Relaxed structures from a DFT study of a Si dangling bond (backed by two Si and one O) near the interface of Hf0.5Zr0.5O2/SiO2 on Si(001)

They can include metastable forms and reference structures, such as a clean host or a free molecule. Learned potentials proposed many of the starting structures, and made any amorphous part.

A reaction's end (H5Hf17O130Si122Zr16, net moment 1 μB), relaxed in r2SCAN:
290
Lattice="10.8885 0 0 0 10.8885 0 1.0861 -0.355 38.0228" pbc="T T T"
O 2.858 2.723 0.184
O 8.324 8.106 0.234
Si 9.469 9.259 0.242
Si 4.036 3.85 0.276
Si 2.015 7.035 0.348
Si 1.593 1.722 0.408
Si 4.12 9.38 0.404
Si 7.519 1.789 0.544
Si 7.21 6.954 0.486
Si 9.196 3.571 0.588
Si 0.255 8.136 1.534
Si 2.839 0.041 1.609
Si 5.686 2.773 1.649
Si 8.493 0.014 1.707
Si 3.034 5.456 1.72
Si 5.643 8.184 1.74
Si 8.323 5.369 1.797
Si 0.105 2.754 1.855
Si 4.284 1.368 2.966
Si 9.799 6.783 2.986
Si 1.541 9.518 2.989
Si 7.047 9.563 3.035
Si 1.57 4.147 3.062
Si 4.349 6.795 3.122
Si 9.789 1.284 3.19
Si 6.938 4.09 3.155
Si 5.642 0.017 4.382
Si 2.94 2.727 4.375
Si 8.358 2.694 4.447
Si 0.224 5.477 4.441
Si 2.921 8.18 4.39
Si 8.416 8.154 4.366
Si 5.653 5.456 4.532
Si 0.266 10.823 4.49
Si 6.991 1.347 5.784
Si 1.616 1.359 5.783
Si 4.262 4.069 5.799
Si 9.745 4.079 5.775
Si 1.579 6.83 5.781
Si 7.069 6.824 5.798
Si 4.298 9.532 5.76
Si 9.746 9.484 5.792
Si 8.372 -0.021 7.122
Si 0.226 2.714 7.139
Si 5.646 2.717 7.144
Si 2.92 5.456 7.143
Si 5.674 8.178 7.142
Si 2.962 0.006 7.163
Si 8.402 5.436 7.167
Si 0.214 8.144 7.168
Si 9.727 1.345 8.478
Si 4.324 1.366 8.527
Si 1.573 4.098 8.5
Si 7.01 4.069 8.5
Si 4.308 6.794 8.494
Si 9.754 6.792 8.54
Si 1.582 9.514 8.497
Si 7.038 9.528 8.512
Si 11.068 -0.038 9.839
Si 5.703 0.011 9.881
Si 8.357 2.691 9.862
Si 2.968 2.769 9.855
Si 5.66 5.431 9.875
Si 11.107 5.427 9.899
Si 2.962 8.167 9.863
Si 8.377 8.154 9.896
Si 1.576 1.358 11.082
Si 9.69 4.067 11.206
Si 1.6 6.806 11.222
Si 7 6.792 11.243
Si 4.364 9.518 11.205
Si 7.036 1.346 11.297
Si 4.333 4.09 11.289
Si 9.72 9.516 11.274
Si 2.977 0.066 12.429
Si 11.073 2.635 12.448
Si 8.342 5.425 12.614
Si 2.98 5.507 12.622
Si 11.124 8.152 12.595
Si 8.339 -0.059 12.703
Si 5.694 2.717 12.687
Si 5.687 8.166 12.65
Si 1.541 4.03 13.71
Si 1.685 9.579 13.766
Si 4.294 1.296 13.95
Si 9.799 1.295 13.928
Si 9.746 6.791 13.939
Si 7.021 4.09 14.087
Si 4.261 6.913 14.07
Si 7.011 9.47 14.161
Si 2.632 2.513 15.082
Si 10.957 5.162 15.094
Si 0.568 0.16 15.19
Si 8.752 2.911 15.24
Si 3.298 8.773 15.267
Si 5.12 10.398 15.272
Si 5.85 5.762 15.366
Si 8.261 7.839 15.467
O 1.57 1.381 15.585
O 9.871 4.045 15.663
O 7.085 6.752 15.752
H 0.881 5.793 16.152
O 3.044 3.328 16.412
O 8.262 2.095 16.561
O 11.221 10.243 16.586
H 5.413 -0.054 16.664
O 2.514 8.676 16.717
O 5.085 5.472 16.762
O 8.951 8.129 16.916
O 6.447 3.512 17.613
Si 1.305 9.372 17.589
O 10.043 5.929 17.909
Si 7.831 2.74 18.006
Si 2.567 3.379 17.973
O 1.048 3.993 18.051
Si 5.327 4.588 18.105
Si 9.803 7.51 18.177
O 11.25 8.23 18.218
O 9.178 3.546 18.46
O 2.612 1.894 18.567
O 3.835 4.176 18.625
Si 10.482 4.527 18.631
O 1.956 10.277 18.743
O 7.356 1.682 19.091
O 6.076 5.33 19.304
H 5.487 7.97 19.288
Si 2.015 0.788 19.583
O 9.007 7.74 19.574
O 11.381 1.274 19.895
O 6.544 10.284 20.105
O 10.714 4.803 20.186
Si 7.442 0.7 20.383
O 9.037 0.368 20.487
O 2.852 0.663 20.935
Si 6.394 5.094 20.872
Hf 5.901 8.622 20.938
Si 10.336 1.079 21.096
O 7.849 4.489 21.174
Si 9.173 8.036 21.176
O 5.261 4.104 21.5
O 6.317 6.589 21.497
O 10.349 9.005 21.52
O 3.349 5.855 21.681
O 7.035 1.39 21.767
O 10.049 2.478 21.931
Zr 9.757 4.532 21.863
O 7.763 8.551 21.867
O 4.208 8.371 22.006
O 9.34 6.651 22.061
O 1.605 7.791 22.11
O 2.826 3.223 22.236
Si 3.887 4.428 22.26
O 10.958 0.317 22.381
Si 3.057 7.268 22.405
O 4.988 -0.161 22.72
Hf 3.224 1.085 22.853
Zr 0.664 9.272 23.122
O 11.331 4.868 23.188
Zr 7.569 6.739 23.323
O 2.501 10.053 23.41
Hf 6.44 0.996 23.616
O 1.577 1.852 23.809
O 4.861 2.216 23.791
O 6.467 5.104 23.833
O 3.805 4.716 23.9
Hf 10.425 1.598 23.994
O 8.867 4.933 23.952
O 8.399 2.066 24.078
O 3.329 7.267 24.073
O 5.885 7.673 24.114
Zr 4.467 9.298 24.109
Hf 1.863 3.847 24.222
O 11.469 7.856 24.675
O 10.593 -0.215 24.799
Zr 10.428 6.049 24.799
O 8.724 7.498 24.834
O 6.307 10.185 24.838
Zr 7.522 3.688 25.036
Hf 5.039 6.007 25.012
O 3.739 0.449 25.193
O 10.967 3.156 25.313
O 1.389 5.525 25.537
O 6.565 1.706 25.667
O 5.61 4.127 25.942
Zr 4.554 2.314 25.981
O 2.681 3.084 25.989
Hf 2.147 7.375 26.013
O 3.698 8.817 26.039
O 6.702 6.313 26.383
O 3.767 6.098 26.565
O 8.614 9.755 26.603
O 9.757 6.016 26.678
Zr 6.8 -0.226 26.766
Hf 8.283 7.607 26.834
Hf 10.511 10.475 26.823
O 1.442 0.823 26.94
O 1.234 9.14 26.916
Zr 3.016 10.496 26.938
O 7.987 3.759 26.972
O 9.923 1.505 27.104
Hf 0.899 2.76 27.185
O 4.762 0.77 27.475
O 6.477 8.811 27.625
Zr 6.461 4.906 27.903
O 1.863 6.905 28.095
O 9.924 7.925 28.142
O 7.323 1.078 28.27
O 4.923 3.434 28.268
O 10.372 3.937 28.287
Hf 8.852 2.518 28.446
O 2.223 3.778 28.412
Zr 3.276 5.518 28.518
O 7.982 6.159 28.622
Hf 9.91 5.872 28.828
O 5.17 6.347 28.924
O 2.759 9.684 28.942
O 10.585 10.353 28.938
Zr 11.68 8.531 29.042
Zr 5.626 1.784 29.275
Hf 5.751 8.296 29.442
O 0.893 1.875 29.461
O 7.244 3.444 29.478
O 5.404 10.434 29.792
O 3.714 1.471 29.976
O 11.06 6.93 30.215
Hf 2.353 2.943 30.278
O 9.228 1.893 30.362
O 2.956 5.072 30.455
O 7.349 8.176 30.46
Hf 3.573 10.33 30.586
Zr 10.86 0.5 30.661
O 9.505 4.68 30.829
O 4.38 8.424 30.965
O 0.899 9.367 30.978
O 5.807 2.513 31.34
Zr 7.885 3.244 31.469
O 1.96 0.855 31.708
O 1.029 3.704 31.703
Si 10.552 4.508 32.032
Si 7.686 8.416 32.016
O 3.455 3.339 32.194
O 7.071 4.959 32.172
Hf 11.142 7.858 32.196
O 2.37 7.211 32.345
O 9.15 7.871 32.3
O 9.862 0.118 32.399
O 7.439 9.969 32.377
Zr 2.489 5.175 32.523
Si 4.808 2.592 32.616
O 7.77 1.719 32.75
O 11.193 5.814 32.724
O 3.222 9.832 32.789
O 6.489 7.613 32.87
Si 8.378 0.253 33.008
Hf 4.051 7.948 33.009
Si 2.758 0.469 33.084
O 4.27 1.116 33.052
O 4.724 5.948 33.054
O 9.77 3.581 33.158
Si 6.368 5.959 33.187
O 5.424 3.332 33.945
O 11.201 8.704 34.013
O 1.934 0.764 34.417
O 2.418 5.199 34.509
O 8.22 0.053 34.638
O 7.18 5.843 34.609
Si 9.982 3.43 34.801
O 3.409 7.628 34.902
O 11.503 2.874 35.177
O 8.797 2.499 35.362
O 9.634 4.898 35.383
O 9.262 7.459 35.355
Si 10.762 8.13 35.434
Si 1.952 1.949 35.522
O 3.477 2.548 35.459
Si 5.102 2.809 35.457
Si 2.443 6.464 35.507
Si 7.799 1.244 35.634
O 6.19 1.59 35.641
Si 8.488 6.051 35.55
O 11.83 6.989 35.858
O 5.43 3.819 36.711
O 10.8 9.226 36.682
O 1.86 1.264 37.003
O 2.886 5.885 36.98
O 8.148 0.773 37.144
O 7.873 5.984 37.066
H 5.859 9.596 37.221
H 10.791 3.661 37.3
O 4.122 7.888 37.973

A reaction's end (H5Hf17O130Si122Zr16, net moment 1 μB), relaxed in HSE06:
290
Lattice="10.8885 0 0 0 10.8885 0 1.0861 -0.355 38.0228" pbc="T T T"
O 2.853 2.724 0.167
O 8.318 8.114 0.224
Si 4.03 3.847 0.3
Si 9.463 9.265 0.274
Si 1.594 1.725 0.428
Si 2.007 7.054 0.384
Si 4.103 9.394 0.441
Si 7.203 6.972 0.509
Si 7.507 1.798 0.587
Si 9.174 3.573 0.631
Si 2.825 0.054 1.635
Si 0.242 8.146 1.553
Si 8.481 0.015 1.723
Si 5.67 2.779 1.669
Si 3.025 5.461 1.726
Si 8.304 5.385 1.814
Si 5.632 8.193 1.756
Si 0.1 2.758 1.863
Si 4.268 1.38 2.992
Si 9.783 6.795 3.007
Si 1.524 9.531 3.011
Si 1.557 4.158 3.077
Si 4.338 6.801 3.137
Si 7.032 9.572 3.057
Si 9.779 1.292 3.202
Si 6.92 4.104 3.171
Si 5.626 0.027 4.392
Si 2.924 2.742 4.386
Si 8.344 2.705 4.445
Si 0.21 5.489 4.447
Si 2.908 8.189 4.393
Si 8.401 8.167 4.378
Si 5.639 5.467 4.545
Si 0.251 10.836 4.504
Si 1.601 1.375 5.795
Si 6.976 1.365 5.789
Si 4.245 4.083 5.813
Si 9.726 4.092 5.779
Si 1.562 6.847 5.788
Si 7.053 6.838 5.811
Si 4.28 9.544 5.769
Si 9.729 9.499 5.805
Si 8.355 -0.001 7.12
Si 0.206 2.73 7.136
Si 5.632 2.732 7.146
Si 2.902 5.475 7.14
Si 5.656 8.193 7.141
Si 2.946 0.021 7.164
Si 8.387 5.45 7.169
Si 11.089 8.161 7.171
Si 4.305 1.384 8.53
Si 9.709 1.365 8.481
Si 1.55 4.12 8.495
Si 6.992 4.086 8.507
Si 4.286 6.813 8.493
Si 9.738 6.808 8.543
Si 1.565 9.533 8.505
Si 7.02 9.549 8.509
Si 11.049 -0.016 9.832
Si 2.941 2.791 9.839
Si 5.686 0.028 9.871
Si 8.346 2.714 9.86
Si 11.091 5.446 9.893
Si 5.635 5.451 9.863
Si 2.945 8.183 9.86
Si 8.358 8.175 9.88
Si 1.548 1.391 11.079
Si 9.681 4.091 11.21
Si 1.58 6.825 11.224
Si 6.976 6.817 11.225
Si 4.347 9.538 11.201
Si 7.02 1.363 11.286
Si 4.295 4.117 11.274
Si 9.7 9.535 11.264
Si 2.955 0.09 12.394
Si 11.059 2.67 12.455
Si 5.659 2.738 12.642
Si 2.957 5.532 12.623
Si 8.327 5.465 12.582
Si 5.675 8.186 12.636
Si 11.106 8.178 12.58
Si 8.324 -0.042 12.685
Si 1.528 4.062 13.746
Si 1.658 9.619 13.745
Si 4.271 1.318 13.912
Si 9.771 1.319 13.922
Si 9.721 6.83 13.933
Si 6.983 4.124 14.021
Si 4.25 6.937 14.063
Si 7.004 9.485 14.15
Si 2.63 2.517 15.07
Si 10.878 5.171 15.073
Si 0.548 0.197 15.164
Si 8.67 2.935 15.173
Si 3.288 8.816 15.21
Si 5.105 10.422 15.217
Si 5.849 5.777 15.322
Si 8.241 7.857 15.468
O 1.557 1.404 15.591
O 9.775 4.067 15.63
O 7.063 6.773 15.759
O 3.086 3.289 16.422
O 8.146 2.172 16.519
H 5.374 -0.034 16.618
O 11.198 10.283 16.576
O 5.137 5.418 16.742
O 2.528 8.761 16.69
H 2.062 6.036 16.753
H 2.738 6.219 17.011
O 8.919 8.097 16.954
Si 1.297 9.409 17.541
O 6.476 3.552 17.906
Si 7.86 2.725 18.012
Si 2.6 3.381 17.96
O 10.099 5.931 17.952
O 1.071 3.968 18.061
Si 5.321 4.651 18.142
Si 9.823 7.515 18.181
O 11.252 8.267 18.199
O 9.223 3.505 18.464
O 2.672 1.914 18.605
O 3.832 4.214 18.639
Si 10.514 4.503 18.623
O 1.952 10.286 18.729
O 7.474 1.533 19.005
O 5.945 5.568 19.321
Si 2.063 0.782 19.562
O 9.063 7.736 19.626
O 11.451 1.289 19.936
O 6.656 10.111 20.005
O 10.714 4.744 20.199
Si 7.531 0.574 20.289
O 9.123 0.272 20.479
Si 6.381 5.217 20.841
O 2.932 0.613 20.906
Si 10.383 1.045 21.096
O 7.831 4.584 21.127
Si 9.229 8.006 21.223
Hf 6.008 8.825 21.332
O 5.291 4.183 21.486
O 6.362 6.693 21.529
O 10.399 8.967 21.595
O 7.077 1.236 21.68
O 3.273 5.785 21.722
Zr 9.74 4.493 21.835
O 10.032 2.431 21.929
O 4.16 8.264 21.94
O 7.88 8.584 22.026
O 9.353 6.612 22.096
O 2.863 3.176 22.22
O 1.569 7.711 22.201
Si 3.904 4.393 22.251
O 11.024 0.297 22.384
Si 3.036 7.211 22.427
O 5.444 10.276 22.626
Hf 3.142 1.068 22.817
O 11.295 4.811 23.184
Zr 0.702 9.247 23.156
O 2.595 9.991 23.318
Zr 7.599 6.656 23.359
Hf 6.59 0.879 23.575
O 4.894 1.949 23.614
O 1.59 1.845 23.765
O 3.854 4.62 23.905
O 6.478 5.043 23.875
Hf 10.439 1.573 23.991
O 8.414 2.001 24.049
O 8.866 4.896 23.972
O 3.358 7.228 24.097
O 5.893 7.633 24.097
Hf 1.855 3.851 24.225
Zr 4.451 9.22 24.172
O 11.477 7.852 24.717
O 10.637 -0.23 24.799
Zr 10.434 6.045 24.782
O 8.729 7.464 24.831
O 6.242 10.186 24.949
Hf 5.051 5.95 25.044
O 3.713 0.35 25.124
Zr 7.517 3.642 25.075
O 11.007 3.092 25.312
O 1.394 5.503 25.499
O 6.579 1.712 25.574
Zr 4.545 2.219 25.775
O 2.711 3.031 25.951
O 5.594 4.046 25.985
Hf 2.157 7.338 26.068
O 3.709 8.791 26.081
O 6.709 6.291 26.383
O 3.768 6.064 26.571
O 8.63 9.769 26.587
O 9.796 6.016 26.659
Zr 6.835 -0.235 26.819
Hf 8.312 7.596 26.841
Hf 10.54 10.458 26.844
O 1.47 0.796 26.927
O 1.277 9.139 26.936
O 7.994 3.767 26.974
Zr 3.03 10.489 26.971
O 9.946 1.486 27.123
Hf 0.935 2.735 27.215
O 4.715 0.909 27.401
O 6.532 8.82 27.63
Zr 6.505 4.941 27.953
O 1.903 6.892 28.11
O 9.97 7.933 28.105
O 7.279 1.159 28.239
O 10.395 3.938 28.267
O 2.252 3.779 28.393
Hf 8.881 2.523 28.46
O 4.919 3.677 28.514
Zr 3.36 5.489 28.561
O 8.032 6.188 28.606
Hf 9.964 5.88 28.821
O 5.211 6.417 28.917
O 10.621 10.344 28.935
O 2.776 9.719 28.953
Zr 11.715 8.528 29.055
Zr 5.611 1.901 29.27
O 0.919 1.88 29.441
O 7.301 3.478 29.483
Hf 5.782 8.346 29.464
O 5.411 10.477 29.704
O 3.743 1.515 29.966
O 11.074 6.948 30.195
O 9.258 1.883 30.344
Hf 2.361 2.973 30.282
O 2.907 5.104 30.447
O 7.385 8.223 30.463
Hf 3.618 10.374 30.593
Zr 10.889 0.498 30.66
O 9.555 4.669 30.829
O 4.43 8.492 30.978
O 0.901 9.37 30.97
O 5.851 2.518 31.333
Zr 7.925 3.26 31.488
O 1.975 0.864 31.682
O 1.065 3.698 31.734
Si 10.59 4.51 32.047
Si 7.725 8.429 32.025
O 3.51 3.388 32.147
O 7.09 4.955 32.178
Hf 11.172 7.874 32.227
O 2.412 7.224 32.342
O 9.186 7.872 32.281
O 9.891 0.13 32.374
O 7.481 9.976 32.398
Si 4.835 2.611 32.605
Zr 2.524 5.195 32.553
O 7.819 1.727 32.719
O 11.242 5.826 32.701
O 3.229 9.854 32.774
O 6.528 7.617 32.857
Si 8.419 0.267 33.017
O 4.27 1.131 32.982
O 4.756 5.977 33.048
Hf 4.075 7.97 33.039
Si 2.761 0.487 33.074
O 9.794 3.607 33.17
Si 6.401 5.969 33.195
O 5.432 3.326 33.943
O 11.196 8.722 34.022
O 1.937 0.792 34.394
O 2.452 5.243 34.507
O 8.263 0.085 34.638
O 7.207 5.859 34.606
Si 10.004 3.448 34.826
O 3.432 7.652 34.901
O 11.525 2.889 35.178
O 8.812 2.514 35.345
O 9.277 7.468 35.346
O 3.494 2.539 35.429
O 9.645 4.915 35.387
Si 1.967 1.952 35.536
Si 5.117 2.803 35.47
Si 2.465 6.495 35.532
Si 10.766 8.151 35.457
O 6.214 1.589 35.609
Si 8.501 6.068 35.576
Si 7.824 1.26 35.653
O 11.847 7.01 35.827
O 5.438 3.801 36.719
O 10.808 9.229 36.702
O 1.881 1.258 36.998
O 2.891 5.922 36.992
O 7.876 6.007 37.072
O 8.161 0.81 37.156
H 10.734 3.634 37.319
H 5.835 9.614 37.254
O 4.103 7.911 37.992

A reaction's end (H5Hf17O130Si122Zr16, net moment 1 μB), relaxed in HSE06:
290
Lattice="10.8885 0 0 0 10.8885 0 1.0861 -0.355 38.0228" pbc="T T T"
O 2.852 2.721 0.165
O 8.316 8.112 0.222
Si 4.028 3.845 0.296
Si 9.46 9.264 0.272
Si 1.593 1.723 0.426
Si 2.004 7.053 0.381
Si 4.102 9.391 0.436
Si 7.201 6.97 0.506
Si 7.505 1.796 0.584
Si 9.172 3.571 0.627
Si 0.24 8.144 1.549
Si 2.823 0.051 1.63
Si 8.479 0.014 1.72
Si 5.668 2.778 1.665
Si 3.023 5.459 1.721
Si 8.303 5.383 1.81
Si 5.63 8.19 1.752
Si 0.098 2.756 1.859
Si 4.266 1.378 2.986
Si 9.781 6.793 3.002
Si 1.522 9.529 3.006
Si 1.556 4.157 3.07
Si 4.336 6.798 3.132
Si 7.03 9.57 3.051
Si 9.778 1.289 3.197
Si 6.919 4.102 3.166
Si 5.625 0.025 4.385
Si 2.921 2.74 4.378
Si 8.343 2.703 4.439
Si 0.21 5.487 4.439
Si 2.906 8.186 4.386
Si 8.399 8.165 4.37
Si 5.636 5.463 4.539
Si 0.248 10.833 4.498
Si 1.599 1.373 5.786
Si 6.974 1.361 5.783
Si 4.242 4.078 5.806
Si 9.727 4.089 5.769
Si 1.559 6.845 5.782
Si 7.05 6.836 5.802
Si 4.279 9.54 5.759
Si 9.725 9.496 5.799
Si 8.352 -0.004 7.115
Si 0.205 2.728 7.127
Si 5.628 2.725 7.14
Si 2.901 5.473 7.131
Si 5.655 8.192 7.132
Si 2.943 0.016 7.151
Si 8.386 5.447 7.154
Si 11.083 8.157 7.164
Si 4.303 1.37 8.522
Si 9.707 1.363 8.472
Si 1.551 4.117 8.483
Si 6.995 4.083 8.489
Si 4.286 6.814 8.484
Si 9.727 6.806 8.534
Si 1.56 9.533 8.491
Si 7.016 9.546 8.505
Si 11.047 -0.019 9.822
Si 8.338 2.708 9.847
Si 2.941 2.781 9.821
Si 5.645 5.452 9.842
Si 2.94 8.185 9.845
Si 5.68 0.016 9.874
Si 11.083 5.441 9.873
Si 8.352 8.177 9.88
Si 1.546 1.387 11.066
Si 4.315 4.105 11.234
Si 9.675 4.086 11.19
Si 1.569 6.827 11.192
Si 6.963 6.818 11.229
Si 4.331 9.528 11.211
Si 7.015 1.357 11.281
Si 9.699 9.537 11.261
Si 2.956 0.103 12.397
Si 11.043 2.654 12.432
Si 2.957 5.51 12.54
Si 5.671 2.746 12.635
Si 8.336 5.473 12.563
Si 11.11 8.179 12.571
Si 8.314 -0.046 12.686
Si 5.653 8.177 12.65
Si 1.523 4.056 13.678
Si 1.657 9.629 13.74
Si 4.27 1.344 13.913
Si 9.761 1.323 13.924
Si 9.726 6.829 13.921
Si 7.011 4.132 14.003
Si 6.987 9.481 14.157
Si 4.05 6.79 14.256
Si 10.927 5.186 15.048
Si 2.613 2.545 15.054
Si 0.545 0.207 15.158
Si 8.708 2.976 15.176
Si 3.292 8.878 15.226
Si 5.114 10.462 15.231
Si 5.864 5.752 15.323
H 3.046 6.215 15.282
Si 8.243 7.858 15.463
O 1.552 1.419 15.576
O 9.831 4.088 15.639
O 7.061 6.778 15.732
H 0.803 5.8 16.151
O 3.041 3.339 16.405
O 8.148 2.229 16.515
H 5.401 0.01 16.626
O 11.194 10.294 16.571
O 2.512 8.757 16.692
O 5.209 5.364 16.758
O 8.905 8.1 16.955
Si 1.282 9.413 17.541
Si 7.878 2.714 18.033
Si 2.585 3.404 17.954
O 6.47 3.503 18.013
O 10.042 5.942 18.008
O 1.072 4.015 18.081
Si 5.332 4.632 18.174
Si 9.797 7.531 18.199
O 11.234 8.272 18.197
O 9.234 3.498 18.492
O 2.647 1.924 18.574
O 3.825 4.219 18.637
Si 10.506 4.52 18.651
O 1.94 10.293 18.726
O 7.543 1.467 18.974
O 5.939 5.575 19.341
Si 2.052 0.796 19.546
O 9.044 7.78 19.642
O 11.44 1.297 19.928
O 6.667 10.093 20.01
O 10.72 4.749 20.227
Si 7.547 0.553 20.291
O 9.132 0.247 20.529
O 2.929 0.634 20.886
Si 6.382 5.212 20.856
Si 10.395 1.043 21.107
O 7.83 4.572 21.135
Si 9.219 8.017 21.243
Hf 6.008 8.815 21.338
O 5.289 4.179 21.496
O 6.368 6.688 21.545
O 10.392 8.969 21.628
O 7.065 1.242 21.661
O 3.273 5.786 21.729
O 10.039 2.427 21.94
Zr 9.736 4.492 21.852
O 4.161 8.261 21.946
O 9.342 6.612 22.098
O 7.873 8.589 22.054
O 2.854 3.181 22.22
O 1.57 7.713 22.209
Si 3.9 4.392 22.255
O 11.066 0.305 22.385
Si 3.035 7.211 22.434
O 5.448 10.272 22.624
Hf 3.132 1.072 22.801
O 11.295 4.816 23.197
Zr 0.709 9.25 23.169
O 2.606 9.995 23.316
Zr 7.599 6.659 23.375
Hf 6.589 0.882 23.561
O 4.885 1.941 23.606
O 1.599 1.849 23.781
O 3.854 4.615 23.911
O 6.478 5.041 23.881
Hf 10.446 1.574 23.995
O 8.416 1.999 24.046
O 8.866 4.9 23.983
O 3.358 7.227 24.104
O 5.892 7.633 24.109
Hf 1.855 3.854 24.235
Zr 4.454 9.225 24.177
O 11.482 7.853 24.728
O 10.639 -0.231 24.8
Zr 10.437 6.047 24.793
O 8.736 7.468 24.842
O 6.247 10.19 24.943
Hf 5.05 5.948 25.049
O 3.716 0.345 25.136
Zr 7.516 3.639 25.078
O 11.006 3.091 25.317
O 1.395 5.502 25.512
O 6.575 1.714 25.565
Zr 4.541 2.216 25.769
O 2.712 3.033 25.96
O 5.593 4.044 25.992
Hf 2.161 7.339 26.077
O 3.712 8.791 26.087
O 6.712 6.291 26.386
O 3.77 6.063 26.578
O 8.633 9.769 26.59
O 9.796 6.015 26.669
Zr 6.84 -0.234 26.813
Hf 8.313 7.597 26.848
Hf 10.543 10.458 26.847
O 1.471 0.796 26.931
O 1.28 9.139 26.942
O 7.994 3.766 26.977
Zr 3.033 10.49 26.978
O 9.946 1.484 27.125
Hf 0.936 2.734 27.221
O 4.715 0.917 27.404
O 6.533 8.824 27.63
Zr 6.505 4.941 27.956
O 1.908 6.894 28.118
O 9.97 7.933 28.112
O 7.278 1.16 28.235
O 10.394 3.936 28.272
O 2.249 3.781 28.399
Hf 8.881 2.522 28.461
O 4.917 3.684 28.524
Zr 3.363 5.488 28.567
O 8.031 6.187 28.612
Hf 9.963 5.877 28.827
O 5.213 6.42 28.92
O 10.621 10.344 28.937
O 2.776 9.719 28.961
Zr 11.715 8.527 29.059
Zr 5.61 1.902 29.267
O 0.918 1.879 29.443
O 7.301 3.476 29.484
Hf 5.783 8.349 29.464
O 5.412 10.479 29.706
O 3.743 1.515 29.967
O 11.075 6.944 30.2
O 9.256 1.881 30.346
Hf 2.36 2.972 30.285
O 2.908 5.103 30.453
O 7.385 8.224 30.463
Hf 3.622 10.376 30.597
Zr 10.887 0.497 30.662
O 9.553 4.668 30.831
O 4.433 8.493 30.981
O 0.895 9.369 30.973
O 5.849 2.516 31.333
Zr 7.923 3.257 31.489
O 1.973 0.862 31.683
O 1.063 3.697 31.735
Si 10.588 4.509 32.049
Si 7.724 8.427 32.026
O 3.507 3.385 32.15
O 7.087 4.953 32.177
Hf 11.17 7.872 32.229
O 2.411 7.222 32.343
O 9.183 7.869 32.283
O 9.889 0.128 32.376
O 7.479 9.973 32.399
Si 4.834 2.608 32.604
Zr 2.522 5.193 32.555
O 7.816 1.725 32.721
O 11.24 5.824 32.705
O 3.226 9.851 32.776
O 6.526 7.615 32.856
Si 8.417 0.265 33.018
O 4.269 1.127 32.981
O 4.754 5.974 33.05
Hf 4.073 7.967 33.04
Si 2.759 0.485 33.075
O 9.791 3.604 33.17
Si 6.399 5.966 33.194
O 5.431 3.322 33.942
O 11.194 8.721 34.022
O 1.935 0.79 34.394
O 2.45 5.24 34.509
O 8.261 0.082 34.638
O 7.205 5.856 34.605
Si 10.001 3.446 34.827
O 3.43 7.651 34.902
O 11.522 2.887 35.178
O 8.809 2.512 35.346
O 9.276 7.466 35.345
O 3.492 2.537 35.428
O 9.643 4.913 35.388
Si 1.965 1.95 35.536
Si 5.115 2.8 35.468
Si 2.462 6.493 35.532
Si 10.764 8.15 35.457
O 6.211 1.586 35.61
Si 8.499 6.066 35.574
Si 7.821 1.258 35.653
O 11.845 7.009 35.829
O 5.436 3.8 36.717
O 10.805 9.229 36.701
O 1.878 1.256 36.997
O 2.888 5.919 36.991
O 7.874 6.005 37.07
O 8.158 0.806 37.155
H 5.835 9.609 37.25
H 10.733 3.633 37.316
O 4.101 7.909 37.989
